Relaxed structures from a DFT study of these cases:
- Al vacancy in Al4Ca (I4/mmm)
- Ca vacancy in Al4Ca (I4/mmm)
- interstitial Al in Al4Ca (I4/mmm)
- interstitial Ca in Al4Ca (I4/mmm)
- Al on Ca's site in Al4Ca (I4/mmm)
- off-center Ca on Al's site in Al4Ca (I4/mmm)

They can include metastable forms and reference structures, such as a clean host or a free molecule. Learned potentials proposed many of the starting structures, and made any amorphous part.

A periodic cell (Al144Ca37), relaxed in r2SCAN:
181
Lattice="-12.993 0 11.2034 0 12.993 11.2034 0 12.993 -11.2034" pbc="T T T"
Al -2.102 13.074 -8.46
Al -4.288 13.022 -6.945
Ca -2.17 10.838 -5.674
Ca -2.132 15.178 -5.686
Al -4.297 13.013 -4.39
Al -0.002 8.692 -4.331
Al -2.235 8.863 -2.947
Al -0.214 6.603 -2.757
Al -4.336 10.872 -2.847
Al -0.03 10.857 -2.8
Al -6.439 12.974 -2.847
Al -2.159 13.035 -2.821
Al -4.275 15.152 -2.821
Al -2.119 17.322 -2.834
Al -2.538 6.869 -1.352
Al -6.489 10.82 -1.297
Al -2.196 10.888 -1.275
Al -6.423 15.114 -1.275
Al -2.128 15.182 -1.273
Al -2.156 19.48 -1.279
Ca -0.862 5.193 0
Ca -0.048 8.727 0
Ca -4.496 8.827 0
Ca -8.482 12.813 0
Ca -4.303 13.007 0
Ca -8.583 17.261 0
Ca -4.315 17.324 0
Ca -4.325 21.649 0
Ca 0 21.639 0
Al -1.972 2.344 1.28
Al -6.557 6.527 1.275
Al -10.783 10.754 1.275
Al -6.489 10.82 1.297
Al -2.196 10.888 1.275
Al -6.423 15.114 1.275
Al -2.128 15.182 1.273
Al -6.529 19.455 1.275
Al -2.156 19.48 1.279
Al -2.131 23.853 1.275
Al -2.538 6.869 1.352
Al -10.44 14.771 1.352
Al -4.236 2.215 2.743
Al -8.743 19.426 2.743
Al -6.526 4.361 2.8
Al -2.272 4.545 2.757
Al -8.704 6.49 2.821
Al -0.214 6.603 2.757
Al -10.821 8.606 2.821
Al -6.541 8.667 2.847
Al -12.949 10.784 2.8
Al -8.643 10.77 2.847
Al -4.336 10.872 2.847
Al -0.03 10.857 2.8
Al -6.439 12.974 2.847
Al -2.159 13.035 2.821
Al -12.765 15.038 2.757
Al -4.275 15.152 2.821
Al -10.707 17.096 2.757
Al -6.453 17.28 2.8
Al -2.119 17.322 2.834
Al -4.338 19.469 2.783
Al -6.509 21.64 2.757
Al -2.145 21.662 2.783
Al -4.316 23.833 2.757
Al -4.532 6.566 2.947
Al -2.235 8.863 2.947
Al -10.745 12.778 2.948
Al -8.447 15.076 2.948
Al -12.986 17.317 4.174
Al -8.678 4.324 4.33
Al -4.361 4.333 4.331
Al -12.986 8.632 4.331
Al -0.002 8.692 4.331
Al -12.977 12.949 4.332
Al -8.618 17.308 4.332
Al -4.301 17.317 4.331
Al -8.691 21.612 4.258
Al -4.337 21.661 4.26
Al -8.682 8.628 4.39
Al -4.405 8.736 4.418
Al -8.574 12.905 4.419
Al -4.297 13.013 4.39
Ca -6.473 2.147 5.529
Ca -10.847 19.456 5.517
Ca -6.507 19.494 5.529
Ca -6.489 23.813 5.465
Ca -2.189 6.52 5.59
Ca -10.79 15.121 5.589
Ca -2.189 19.513 5.613
Ca -10.847 6.463 5.686
Ca -6.507 6.501 5.674
Ca -10.809 10.804 5.675
Ca -6.489 10.82 5.739
Ca -2.17 10.838 5.674
Ca -6.473 15.14 5.675
Ca -2.132 15.178 5.686
Al -12.986 17.317 6.768
Al -8.682 21.621 6.814
Al -4.405 21.729 6.785
Al -8.618 4.315 6.872
Al -4.301 4.324 6.873
Al -8.691 8.619 6.945
Al -4.337 8.668 6.943
Al -12.986 13.009 6.873
Al -8.642 12.973 6.944
Al -4.288 13.022 6.945
Al -8.678 17.317 6.873
Al -4.361 17.326 6.872
Al -8.447 2.083 8.256
Al -4.532 19.559 8.256
Al -10.707 4.103 8.446
Al -6.453 4.288 8.403
Al -4.338 6.476 8.421
Al -6.509 8.647 8.446
Al -2.145 8.669 8.421
Al -8.663 10.8 8.447
Al -4.316 10.84 8.446
Al -10.835 12.973 8.421
Al -6.469 12.994 8.447
Al -12.981 15.192 8.37
Al -8.642 15.166 8.421
Al -10.861 17.312 8.37
Al -6.526 17.353 8.403
Al -2.272 17.538 8.446
Al -12.991 19.443 8.37
Al -8.704 19.483 8.383
Al -10.821 21.599 8.383
Al -6.541 21.66 8.357
Al -8.643 23.763 8.357
Al -8.743 6.433 8.46
Al -10.877 8.567 8.461
Al -2.102 13.074 8.46
Al -4.236 15.208 8.461
Al -10.44 1.778 9.852
Al -11.006 6.303 9.924
Al -6.529 6.462 9.929
Al -10.848 10.781 9.929
Al -6.489 10.82 9.944
Al -2.131 10.86 9.929
Al -10.823 15.154 9.925
Al -6.45 15.179 9.929
Al -1.972 15.337 9.924
Al -10.851 19.452 9.93
Al -6.557 19.52 9.929
Al -10.783 23.747 9.929
Ca -12.115 3.453 11.203
Ca -8.725 8.585 11.203
Ca -12.979 12.995 11.203
Ca -8.653 12.984 11.203
Ca -4.254 13.056 11.203
Ca -12.986 17.317 11.203
Ca -8.664 17.31 11.203
Ca -4.396 17.372 11.203
Ca -8.676 21.627 11.203
Ca -12.93 25.907 11.203
Al -11.006 6.303 12.483
Al -10.848 10.781 12.478
Al -6.489 10.82 12.463
Al -10.823 15.154 12.482
Al -6.45 15.179 12.478
Al -10.851 19.452 12.477
Al -10.877 8.567 13.946
Al -8.663 10.8 13.96
Al -10.835 12.973 13.986
Al -6.469 12.994 13.96
Al -12.981 15.192 14.037
Al -8.642 15.166 13.986
Al -10.861 17.312 14.037
Al -12.991 19.443 14.037
Al -12.986 13.009 15.534
Al -8.642 12.973 15.463
Al -12.986 17.317 15.639
Ca -10.809 10.804 16.732
Ca -10.79 15.121 16.817
Al -8.574 12.905 17.988
Al -12.986 8.632 18.076
Al -12.977 12.949 18.075
Al -12.986 17.317 18.233
Al -10.745 12.778 19.459
Al -12.949 10.784 19.606
Al -12.765 15.038 19.649

A periodic cell (Al144Ca37), relaxed in r2SCAN:
181
Lattice="-12.993 0 11.2034 0 12.993 11.2034 0 12.993 -11.2034" pbc="T T T"
Ca 0 12.993 -9.877
Al 0 10.601 -8.299
Al -2.392 12.993 -8.299
Al 0 15.385 -8.299
Al 0 12.993 -6.948
Al 0 8.548 -6.802
Al -4.444 12.993 -6.802
Al 0 17.437 -6.802
Ca -2.179 10.814 -5.572
Ca -2.179 15.172 -5.572
Al 0 12.993 -4.391
Al 0 8.661 -4.28
Al -4.332 12.993 -4.28
Al 0 17.325 -4.28
Al 0 6.513 -2.768
Al -2.178 8.659 -2.785
Al -4.334 10.815 -2.785
Al 0 10.857 -2.811
Al -6.48 12.993 -2.768
Al -2.136 12.993 -2.811
Al 0 15.129 -2.811
Al -4.334 15.171 -2.785
Al -2.178 17.327 -2.785
Al 0 19.473 -2.768
Al -2.174 6.491 -1.268
Al -6.502 10.819 -1.268
Al -2.158 10.835 -1.273
Al -6.502 15.167 -1.268
Al -2.158 15.151 -1.273
Al -2.174 19.495 -1.268
Ca -4.33 4.33 0.001
Ca 0 4.308 0.001
Ca -8.663 8.663 0.001
Ca -4.329 8.664 0.001
Ca 0 8.658 0.001
Ca -8.685 12.993 0.001
Ca -4.335 12.993 0.001
Ca 0 12.993 0.001
Ca -4.329 17.322 0.001
Ca 0 17.328 0.001
Ca 0 21.678 0.001
Al -2.169 2.169 1.304
Al -6.496 6.496 1.273
Al -2.174 6.491 1.27
Al -10.824 10.824 1.304
Al -6.502 10.819 1.27
Al -2.158 10.835 1.276
Al -10.824 15.162 1.304
Al -6.502 15.167 1.27
Al -2.158 15.151 1.276
Al -6.496 19.489 1.273
Al -2.174 19.495 1.27
Al -2.169 23.816 1.304
Al -4.357 2.155 2.828
Al -6.487 4.334 2.799
Al -2.155 4.357 2.828
Al -8.659 6.506 2.799
Al -4.334 6.487 2.799
Al 0 6.513 2.77
Al -10.838 8.636 2.828
Al -6.506 8.659 2.799
Al -2.178 8.659 2.787
Al -8.636 10.838 2.828
Al -4.334 10.815 2.787
Al 0 10.857 2.813
Al -6.48 12.993 2.77
Al -2.136 12.993 2.813
Al -8.636 15.148 2.828
Al 0 15.129 2.813
Al -4.334 15.171 2.787
Al -10.838 17.35 2.828
Al -6.506 17.327 2.799
Al -2.178 17.327 2.787
Al -8.659 19.48 2.799
Al -4.334 19.499 2.799
Al 0 19.473 2.77
Al -2.155 21.629 2.828
Al -6.487 21.652 2.799
Al -4.357 23.831 2.828
Al -10.601 12.993 2.905
Al -8.653 4.34 4.319
Al -4.331 4.331 4.338
Al -8.662 8.662 4.338
Al -4.34 8.653 4.319
Al 0 8.661 4.282
Al -4.332 12.993 4.282
Al -8.662 17.324 4.338
Al -4.34 17.333 4.319
Al 0 17.325 4.282
Al -8.653 21.646 4.319
Al -4.331 21.655 4.338
Al -8.548 12.993 4.401
Al 0 12.993 4.393
Ca -6.496 2.201 5.603
Ca -10.792 6.497 5.603
Ca -6.496 6.496 5.603
Ca -2.201 6.496 5.603
Ca -10.814 10.814 5.631
Ca -6.497 10.792 5.603
Ca -2.179 10.814 5.574
Ca -10.814 15.172 5.631
Ca -6.497 15.194 5.603
Ca -2.179 15.172 5.574
Ca -10.792 19.489 5.603
Ca -6.496 19.489 5.603
Ca -2.201 19.489 5.603
Ca -6.496 23.785 5.603
Al 0 8.548 6.804
Al -4.445 12.993 6.804
Al 0 17.437 6.804
Al -8.662 4.331 6.868
Al -4.34 4.34 6.887
Al -8.653 8.653 6.887
Al -4.331 8.662 6.868
Al -8.661 12.993 6.923
Al -8.653 17.333 6.887
Al -4.331 17.324 6.868
Al -4.34 21.646 6.887
Al -8.662 21.655 6.868
Al 0 12.993 6.95
Al 0 10.601 8.301
Al -2.392 12.993 8.301
Al 0 15.385 8.301
Al -8.636 2.155 8.378
Al -6.506 4.334 8.407
Al -10.838 4.357 8.378
Al -8.659 6.487 8.407
Al -4.334 6.506 8.407
Al -2.155 8.636 8.378
Al -10.815 8.659 8.419
Al -6.487 8.659 8.407
Al -8.659 10.815 8.419
Al -4.357 10.838 8.378
Al -10.857 12.993 8.392
Al -6.513 12.993 8.436
Al -4.357 15.147 8.378
Al -8.659 15.171 8.419
Al -10.815 17.327 8.419
Al -6.487 17.327 8.407
Al -2.155 17.35 8.378
Al -8.659 19.499 8.407
Al -4.334 19.48 8.407
Al -10.838 21.629 8.378
Al -6.506 21.652 8.407
Al -8.636 23.831 8.378
Al -10.824 2.169 9.902
Al -10.819 6.491 9.936
Al -6.496 6.496 9.933
Al -10.835 10.835 9.93
Al -6.491 10.819 9.936
Al -2.169 10.824 9.902
Ca 0 12.993 9.879
Al -10.835 15.151 9.93
Al -6.491 15.167 9.936
Al -2.169 15.162 9.902
Al -10.819 19.495 9.936
Al -6.496 19.489 9.933
Al -10.824 23.817 9.902
Ca -8.663 4.33 11.204
Ca -8.664 8.664 11.204
Ca -4.33 8.663 11.204
Ca -8.658 12.993 11.205
Ca -4.308 12.993 11.204
Ca -8.664 17.322 11.204
Al -10.819 6.491 12.473
Al -10.835 10.835 12.479
Al -6.491 10.819 12.473
Al -10.835 15.151 12.479
Al -6.491 15.167 12.473
Al -10.819 19.495 12.473
Al -10.815 8.659 13.99
Al -8.659 10.815 13.99
Al -10.857 12.993 14.016
Al -6.513 12.993 13.973
Al -8.659 15.171 13.99
Al -10.815 17.327 13.99
Al -8.661 12.993 15.486
Ca -10.814 10.814 16.778
Ca -10.814 15.172 16.778
Al -8.548 12.993 18.008
Al -10.601 12.993 19.504

A periodic cell (Al145Ca36), relaxed in r2SCAN:
181
Lattice="-12.993 0 11.2034 0 12.993 11.2034 0 12.993 -11.2034" pbc="T T T"
Al 0 15.158 -8.463
Al 0 10.745 -8.426
Al -2.195 12.939 -8.445
Al 0 8.627 -6.872
Al -4.336 12.988 -6.886
Al 0 12.965 -6.95
Al 0 17.352 -6.95
Ca -2.154 15.158 -5.677
Ca -2.178 10.818 -5.628
Al 0 13 -4.386
Al 0 17.317 -4.386
Al 0 8.697 -4.332
Al -4.315 12.999 -4.341
Al 0 6.579 -2.778
Al -2.182 8.726 -2.835
Al -4.325 10.844 -2.807
Al 0 10.868 -2.813
Al -6.477 13.001 -2.812
Al -2.145 13.009 -2.825
Al -4.306 15.158 -2.81
Al 0 15.158 -2.84
Al -2.145 17.308 -2.825
Al 0 19.449 -2.813
Al -2.233 6.602 -1.288
Al -6.487 10.842 -1.274
Al -2.164 10.858 -1.275
Al -6.468 15.158 -1.273
Al -2.146 15.158 -1.277
Al -2.164 19.459 -1.275
Al 0 2.165 0
Ca -4.344 4.343 0
Ca 0 4.94 0
Ca -4.37 8.704 0
Ca 0 8.723 0
Ca -8.649 12.981 0
Ca -4.321 13.004 0
Ca 0 12.999 0
Ca -4.321 17.313 0
Ca 0 17.317 0
Ca -4.37 21.613 0
Ca 0 21.593 0
Ca 0 25.377 0
Al -2.249 2.165 1.282
Al -6.506 6.482 1.274
Al -2.233 6.602 1.288
Al -10.76 10.722 1.288
Al -6.487 10.842 1.274
Al -2.164 10.858 1.275
Al -10.744 15.158 1.282
Al -6.468 15.158 1.273
Al -2.146 15.158 1.277
Al -6.487 19.474 1.274
Al -2.164 19.459 1.275
Al -2.233 23.715 1.288
Al -4.403 2.165 2.821
Al -6.516 4.323 2.812
Al -2.195 4.385 2.758
Al -8.667 6.48 2.807
Al -4.366 6.519 2.821
Al 0 6.579 2.778
Al -10.811 8.598 2.835
Al -6.496 8.662 2.784
Al -2.182 8.726 2.835
Al -8.627 10.805 2.821
Al -4.325 10.844 2.807
Al 0 10.868 2.813
Al -10.798 12.939 2.758
Al -6.477 13.001 2.812
Al -2.145 13.009 2.825
Al -8.59 15.158 2.821
Al -4.306 15.158 2.81
Al 0 15.158 2.84
Al -6.477 17.316 2.812
Al -2.145 17.308 2.825
Al -10.798 17.378 2.758
Al 0 19.449 2.813
Al -8.627 19.512 2.821
Al -4.325 19.473 2.807
Al -2.182 21.591 2.835
Al -6.496 21.655 2.784
Al -4.366 23.798 2.821
Al -8.678 4.325 4.341
Al -4.336 4.336 4.318
Al -8.634 8.644 4.335
Al -4.359 8.68 4.335
Al 0 8.697 4.332
Al -8.657 12.988 4.318
Al -4.315 12.999 4.341
Al -8.657 17.329 4.318
Al -4.315 17.318 4.341
Al -4.359 21.637 4.335
Al -8.634 21.673 4.335
Al 0 13 4.386
Al 0 17.317 4.386
Ca -10.839 15.158 5.526
Ca -6.496 2.165 5.602
Ca -10.815 6.506 5.628
Ca -6.496 6.487 5.602
Ca -2.178 6.506 5.575
Ca -10.815 10.818 5.575
Ca -6.496 10.837 5.602
Ca -2.178 10.818 5.628
Ca -6.496 15.158 5.602
Ca -10.815 19.499 5.575
Ca -6.496 19.48 5.602
Ca -2.178 19.499 5.628
Ca -6.496 23.83 5.602
Ca -2.154 15.158 5.677
Al -8.657 4.336 6.886
Al -4.315 4.325 6.863
Al -4.359 8.644 6.869
Al 0 8.627 6.872
Al -8.634 8.68 6.869
Al -8.678 12.999 6.863
Al -4.336 12.988 6.886
Al 0 12.965 6.95
Al -8.678 17.318 6.863
Al -4.336 17.329 6.886
Al 0 17.352 6.95
Al -8.634 21.637 6.869
Al -4.359 21.673 6.869
Al -8.59 2.165 8.383
Al -6.477 4.323 8.392
Al -10.798 4.385 8.445
Al -8.627 6.519 8.383
Al -4.325 6.48 8.397
Al -2.182 8.598 8.369
Al -10.811 8.726 8.369
Al -6.496 8.662 8.42
Al 0 10.745 8.426
Al -8.667 10.844 8.397
Al -4.366 10.805 8.383
Al -2.195 12.939 8.445
Al -10.848 13.009 8.379
Al -6.516 13.001 8.392
Al -8.687 15.158 8.393
Al -4.403 15.158 8.383
Al -10.848 17.308 8.379
Al -6.516 17.316 8.392
Al -2.195 17.378 8.445
Al -8.667 19.473 8.397
Al -4.366 19.512 8.383
Al -10.811 21.591 8.369
Al -6.496 21.655 8.42
Al -8.627 23.798 8.383
Al 0 15.158 8.463
Al -10.744 2.165 9.922
Al -6.487 6.482 9.93
Al -10.76 6.602 9.916
Al -2.233 10.722 9.916
Al -6.506 10.842 9.93
Al -10.829 10.858 9.928
Al -10.847 15.158 9.927
Al -6.525 15.158 9.93
Al -2.249 15.158 9.922
Al -10.829 19.459 9.928
Al -6.506 19.474 9.93
Al -10.76 23.715 9.916
Ca -8.649 4.343 11.203
Ca -8.623 8.704 11.203
Ca -8.672 13.004 11.203
Ca -4.344 12.981 11.203
Ca -8.672 17.313 11.203
Ca -8.623 21.613 11.203
Al -10.76 6.602 12.491
Al -6.506 10.842 12.477
Al -10.829 10.858 12.479
Al -10.847 15.158 12.48
Al -6.525 15.158 12.477
Al -10.829 19.459 12.479
Al -10.811 8.726 14.038
Al -8.667 10.844 14.01
Al -10.848 13.009 14.028
Al -6.516 13.001 14.015
Al -8.687 15.158 14.014
Al -10.848 17.308 14.028
Al -8.678 12.999 15.544
Ca -10.815 10.818 16.832
Ca -10.839 15.158 16.881
Al -8.657 12.988 18.089
Al -10.798 12.939 19.648

A periodic cell (Al145Ca36), relaxed in r2SCAN:
181
Lattice="-12.993 0 11.2034 0 12.993 11.2034 0 12.993 -11.2034" pbc="T T T"
Ca -0.008 12.985 -11.158
Al -0.016 10.825 -8.391
Al -2.168 12.977 -8.391
Al -0.012 8.662 -6.867
Al -4.331 12.981 -6.867
Al 0.001 12.994 -6.868
Al 0.001 17.323 -6.868
Ca -2.167 10.826 -5.592
Ca -2.174 15.158 -5.594
Al -0.009 8.631 -4.324
Al -4.362 12.984 -4.324
Al 0.001 12.994 -4.318
Al 0.001 17.323 -4.318
Al -2.168 8.648 -2.799
Al -4.345 10.825 -2.799
Al -0.006 10.812 -2.812
Al -6.556 13.017 -2.829
Al -2.181 12.987 -2.812
Al -4.305 15.158 -2.831
Al -2.181 17.33 -2.812
Al -0.006 19.505 -2.812
Al -2.142 6.473 -1.286
Al -2.173 10.82 -1.286
Al -6.52 10.851 -1.286
Al -2.157 15.158 -1.308
Al -2.173 19.497 -1.286
Al -6.368 15.158 -1.212
Ca -0.008 4.339 0.045
Ca -4.337 4.363 -0.007
Ca -8.63 8.656 -0.007
Ca -4.331 8.662 -0.004
Ca -0.032 8.668 -0.007
Ca -8.654 12.985 0.045
Ca -4.325 12.961 -0.007
Ca -0.007 12.986 -0.017
Ca -8.654 17.332 0.045
Ca -0.007 17.331 -0.017
Ca -4.325 17.356 -0.007
Ca -0.032 21.649 -0.007
Al -2.252 15.158 1.222
Al -2.179 2.165 1.313
Al -6.49 6.503 1.26
Al -2.171 6.502 1.268
Al -10.827 10.814 1.313
Al -6.491 10.822 1.268
Al -2.172 10.821 1.26
Al -10.827 15.158 1.283
Al -6.483 15.158 1.313
Al -6.491 19.495 1.268
Al -2.172 19.496 1.26
Al -2.171 23.815 1.268
Al -0.161 15.158 2.712
Al -4.323 2.165 2.835
Al -6.463 4.331 2.773
Al -2.168 4.347 2.812
Al -8.662 6.53 2.773
Al -4.334 6.5 2.799
Al -0.016 6.499 2.812
Al -10.827 8.67 2.835
Al -6.493 8.659 2.799
Al -2.169 8.665 2.799
Al -8.646 10.825 2.812
Al -4.328 10.824 2.799
Al 0 10.794 2.773
Al -10.827 12.996 2.81
Al -6.494 12.977 2.812
Al -2.199 12.993 2.773
Al -12.99 15.158 2.81
Al -8.665 15.158 2.81
Al -4.339 15.158 2.835
Al -10.827 17.321 2.81
Al -6.494 17.34 2.812
Al -2.199 17.324 2.773
Al -8.646 19.492 2.812
Al -4.328 19.493 2.799
Al 0 19.523 2.773
Al -6.493 21.658 2.799
Al -2.169 21.652 2.799
Al -4.334 23.817 2.799
Al -8.643 4.35 4.273
Al -4.331 4.343 4.337
Al -8.65 8.662 4.337
Al -4.331 8.662 4.329
Al -0.012 8.662 4.337
Al -8.663 12.994 4.335
Al -4.331 12.981 4.337
Al -0.019 12.974 4.273
Al -8.663 17.323 4.335
Al -4.331 17.336 4.337
Al -0.019 17.342 4.273
Al -8.65 21.654 4.337
Al -4.331 21.655 4.329
Ca -6.49 2.165 5.579
Ca -10.827 6.503 5.579
Ca -6.511 6.482 5.615
Ca -2.167 6.498 5.612
Ca -10.827 10.819 5.609
Ca -6.495 10.826 5.612
Ca -2.151 10.842 5.615
Ca -10.827 15.158 5.597
Ca -6.488 15.158 5.609
Ca -2.172 15.158 5.579
Ca -10.827 19.498 5.609
Ca -6.495 19.491 5.612
Ca -2.151 19.475 5.615
Ca -6.511 23.835 5.615
Al -8.793 4.2 6.856
Al -4.362 4.34 6.879
Al -8.653 8.631 6.879
Al -4.331 8.662 6.875
Al -0.009 8.693 6.879
Al -8.663 12.994 6.885
Al -4.3 12.984 6.879
Al -8.663 17.323 6.885
Al -4.3 17.333 6.879
Al -8.653 21.686 6.879
Al -4.331 21.655 6.875
Al -6.556 4.307 8.375
Al -12.969 6.437 8.375
Al -8.686 6.437 8.375
Al -4.345 6.499 8.405
Al -6.494 8.648 8.405
Al -10.827 8.688 8.372
Al -2.168 8.676 8.405
Al -8.656 10.812 8.392
Al -4.317 10.825 8.405
Al -10.827 13.028 8.416
Al -6.481 12.987 8.392
Al -2.106 13.017 8.375
Al -12.958 15.158 8.416
Al -8.697 15.158 8.416
Al -4.357 15.158 8.372
Al -10.827 17.289 8.416
Al -6.481 17.33 8.392
Al -2.106 17.3 8.375
Al -8.656 19.505 8.392
Al -4.317 19.492 8.405
Al -10.827 21.629 8.372
Al -6.494 21.669 8.405
Al -8.686 23.88 8.375
Al -8.466 2.165 8.551
Al -10.827 4.527 8.551
Al -0.196 15.158 8.551
Al -10.827 2.165 9.937
Al -6.52 6.473 9.917
Al -10.827 10.836 9.896
Al -6.489 10.82 9.918
Al -2.142 10.851 9.917
Al -6.505 15.158 9.896
Al -10.827 19.481 9.896
Al -6.489 19.497 9.918
Al -10.827 6.625 9.991
Al -10.827 15.158 9.994
Al -2.294 15.158 9.991
Al -10.827 23.692 9.991
Ca -8.63 8.668 11.196
Ca -4.331 8.662 11.199
Ca -8.655 12.986 11.186
Ca -4.337 12.961 11.196
Ca -8.655 17.331 11.186
Al -10.827 10.741 12.426
Al -6.41 15.158 12.426
Al -10.827 19.576 12.426
Al -10.827 6.51 12.517
Al -6.49 10.821 12.464
Al -10.827 15.158 12.555
Al -10.827 12.832 13.915
Al -8.501 15.158 13.915
Al -10.827 17.485 13.915
Al -10.827 8.654 14.038
Al -8.662 10.794 13.976
Al -6.463 12.993 13.976
Al -8.643 12.974 15.476
Ca -10.827 15.158 15.798
Ca -10.827 10.821 16.782
Al -12.862 13.124 18.059
Al -8.793 13.124 18.059
Al -12.862 17.193 18.059
Al -10.827 15.158 18.547
Al -12.969 10.887 19.578
Al -10.827 12.797 19.754

A periodic cell (Al144Ca35), relaxed in r2SCAN:
179
Lattice="-12.993 0 11.2034 0 12.993 11.2034 0 12.993 -11.2034" pbc="T T T"
Al 0 10.844 -8.372
Al -2.149 12.993 -8.372
Al 0 15.142 -8.372
Al 0 8.671 -6.866
Al -4.322 12.993 -6.866
Al 0 17.315 -6.866
Al 0 12.993 -6.828
Ca -2.166 10.827 -5.577
Ca -2.166 15.159 -5.577
Al 0 8.65 -4.318
Al -4.343 12.993 -4.318
Al 0 12.993 -4.295
Al 0 17.336 -4.318
Al 0 6.479 -2.8
Al -2.169 8.649 -2.793
Al -4.344 10.824 -2.793
Al 0 10.815 -2.788
Al -6.514 12.993 -2.8
Al -2.178 12.993 -2.788
Al -4.344 15.162 -2.793
Al 0 15.171 -2.788
Al -2.169 17.337 -2.793
Al 0 19.507 -2.8
Al -2.165 6.476 -1.274
Al -6.517 10.828 -1.274
Al -2.173 10.82 -1.273
Al -6.517 15.158 -1.274
Al -2.173 15.166 -1.273
Al -2.165 19.51 -1.274
Ca -4.31 4.31 0
Ca 0 4.314 0
Ca -8.683 8.683 0
Ca -4.335 8.658 0
Ca 0 8.654 0
Ca -8.679 12.993 0
Ca -4.339 12.993 0
Ca 0 12.993 0
Ca -4.335 17.328 0
Ca 0 17.332 0
Ca 0 21.672 0
Al -2.12 2.12 1.271
Al -6.496 6.496 1.273
Al -2.165 6.476 1.274
Al -6.517 10.828 1.274
Al -2.173 10.82 1.273
Al -10.873 10.873 1.271
Al -10.873 15.113 1.271
Al -6.517 15.158 1.274
Al -2.173 15.166 1.273
Al -6.496 19.489 1.273
Al -2.165 19.51 1.274
Al -2.12 23.866 1.271
Al -4.302 2.169 2.799
Al -6.485 4.33 2.801
Al -2.169 4.302 2.799
Al -8.663 6.508 2.801
Al -4.33 6.485 2.801
Al 0 6.479 2.8
Al -2.169 8.649 2.793
Al -10.824 8.691 2.799
Al -6.508 8.663 2.801
Al -8.691 10.824 2.799
Al -4.344 10.824 2.793
Al 0 10.815 2.788
Al -10.844 12.993 2.832
Al -6.514 12.993 2.8
Al -2.178 12.993 2.788
Al -8.691 15.162 2.799
Al -4.344 15.162 2.793
Al 0 15.171 2.788
Al -10.824 17.295 2.799
Al -6.508 17.323 2.801
Al -2.169 17.337 2.793
Al -8.663 19.478 2.801
Al -4.33 19.501 2.801
Al 0 19.507 2.8
Al -6.485 21.656 2.801
Al -2.169 21.684 2.799
Al -4.302 23.817 2.799
Al -8.656 4.337 4.319
Al -4.328 4.328 4.339
Al -8.665 8.665 4.339
Al -4.337 8.656 4.319
Al 0 8.65 4.318
Al -8.671 12.993 4.338
Al -4.343 12.993 4.318
Al 0 12.993 4.295
Al -8.665 17.321 4.339
Al -4.337 17.33 4.319
Al 0 17.336 4.318
Al -8.656 21.649 4.319
Al -4.328 21.658 4.339
Ca -6.496 2.167 5.602
Ca -10.826 6.496 5.602
Ca -6.496 6.496 5.602
Ca -2.167 6.496 5.602
Ca -10.827 10.827 5.627
Ca -6.496 10.826 5.602
Ca -2.166 10.827 5.577
Ca -10.827 15.159 5.627
Ca -6.496 15.16 5.602
Ca -2.166 15.159 5.577
Ca -10.826 19.489 5.602
Ca -6.496 19.489 5.602
Ca -2.167 19.489 5.602
Ca -6.496 23.819 5.602
Al 0 12.993 6.828
Al -8.665 4.328 6.864
Al -4.337 4.337 6.884
Al -8.656 8.656 6.884
Al -4.328 8.665 6.864
Al 0 8.671 6.866
Al -8.65 12.993 6.885
Al -4.322 12.993 6.866
Al -8.656 17.33 6.884
Al -4.328 17.321 6.864
Al 0 17.315 6.866
Al -4.337 21.649 6.884
Al -8.665 21.658 6.864
Al -8.691 2.169 8.404
Al -10.824 4.302 8.404
Al -6.508 4.33 8.403
Al -8.663 6.485 8.403
Al -4.33 6.508 8.403
Al -10.824 8.649 8.41
Al -6.485 8.663 8.403
Al -2.169 8.691 8.404
Al -8.649 10.824 8.41
Al -4.302 10.824 8.404
Al 0 10.844 8.372
Al -10.815 12.993 8.415
Al -6.479 12.993 8.404
Al -2.149 12.993 8.372
Al 0 15.142 8.372
Al -8.649 15.162 8.41
Al -4.302 15.162 8.404
Al -10.824 17.337 8.41
Al -6.485 17.323 8.403
Al -2.169 17.295 8.404
Al -8.663 19.501 8.403
Al -4.33 19.478 8.403
Al -10.824 21.684 8.404
Al -6.508 21.656 8.403
Al -8.691 23.817 8.404
Al -10.873 2.12 9.932
Al -10.828 6.476 9.929
Al -6.496 6.496 9.93
Al -10.82 10.82 9.931
Al -6.476 10.828 9.929
Al -2.12 10.873 9.932
Al -2.12 15.113 9.932
Al -10.82 15.166 9.931
Al -6.476 15.158 9.929
Al -10.828 19.51 9.929
Al -6.496 19.489 9.93
Al -10.873 23.866 9.932
Ca -8.683 4.31 11.203
Ca -8.658 8.658 11.203
Ca -4.31 8.683 11.203
Ca -8.654 12.993 11.203
Ca -4.314 12.993 11.203
Ca -8.658 17.328 11.203
Al -10.828 6.476 12.477
Al -10.82 10.82 12.476
Al -6.476 10.828 12.477
Al -10.82 15.166 12.476
Al -6.476 15.158 12.477
Al -10.828 19.51 12.477
Al -10.824 8.649 13.997
Al -8.649 10.824 13.997
Al -10.815 12.993 13.992
Al -6.479 12.993 14.003
Al -8.649 15.162 13.997
Al -10.824 17.337 13.997
Al -8.65 12.993 15.522
Ca -10.827 10.827 16.78
Ca -10.827 15.159 16.78
Al -8.671 12.993 18.069
Al -10.844 12.993 19.575
